Relaxed crystal structures

FeAl3 (P42/mnm), relaxed in r2SCAN+rVV10:
{"group": "P4_2/mnm", "cell": {"a": 6.233, "c": 6.249}, "sites": [["Fe", "4f", 0.1543, 0.1543, 0], ["Al", "4c", 0, 0.5, 0], ["Al", "8j", 0.3441, 0.3441, 0.2626]]}

OsAl3 (P42/mnm), relaxed in r2SCAN+rVV10:
{"group": "P4_2/mnm", "cell": {"a": 6.504, "c": 6.623}, "sites": [["Os", "4f", 0.1595, 0.1595, 0], ["Al", "4c", 0, 0.5, 0], ["Al", "8j", 0.3451, 0.3451, 0.2664]]}

FeIn3 (P42/mnm), relaxed in r2SCAN+rVV10:
{"group": "P4_2/mnm", "cell": {"a": 6.734, "c": 7.556}, "sites": [["Fe", "4f", 0.1298, 0.1298, 0], ["In", "4c", 0, 0.5, 0], ["In", "8j", 0.3347, 0.3347, 0.252]]}

FeIn3 (P42/mnm), relaxed in LDA:
{"group": "P4_2/mnm", "cell": {"a": 6.701, "c": 7.029}, "sites": [["Fe", "4f", 0.1519, 0.1519, 0], ["In", "4c", 0, 0.5, 0], ["In", "8j", 0.3436, 0.3436, 0.261]]}

RuAl3 (P42/mnm), relaxed in r2SCAN+rVV10:
{"group": "P4_2/mnm", "cell": {"a": 6.488, "c": 6.528}, "sites": [["Ru", "4f", 0.1576, 0.1576, 0], ["Al", "4c", 0, 0.5, 0], ["Al", "8j", 0.3447, 0.3447, 0.2651]]}

RuGa3 (P42/mnm), relaxed in r2SCAN+rVV10:
{"group": "P4_2/mnm", "cell": {"a": 6.444, "c": 6.695}, "sites": [["Ru", "4f", 0.1595, 0.1595, 0], ["Ga", "4c", 0, 0.5, 0], ["Ga", "8j", 0.3455, 0.3455, 0.2652]]}

OsIn3 (P42/mnm), relaxed in r2SCAN+rVV10:
{"group": "P4_2/mnm", "cell": {"a": 7.01, "c": 7.313}, "sites": [["Os", "4f", 0.1564, 0.1564, 0], ["In", "4c", 0, 0.5, 0], ["In", "8j", 0.3446, 0.3446, 0.2636]]}
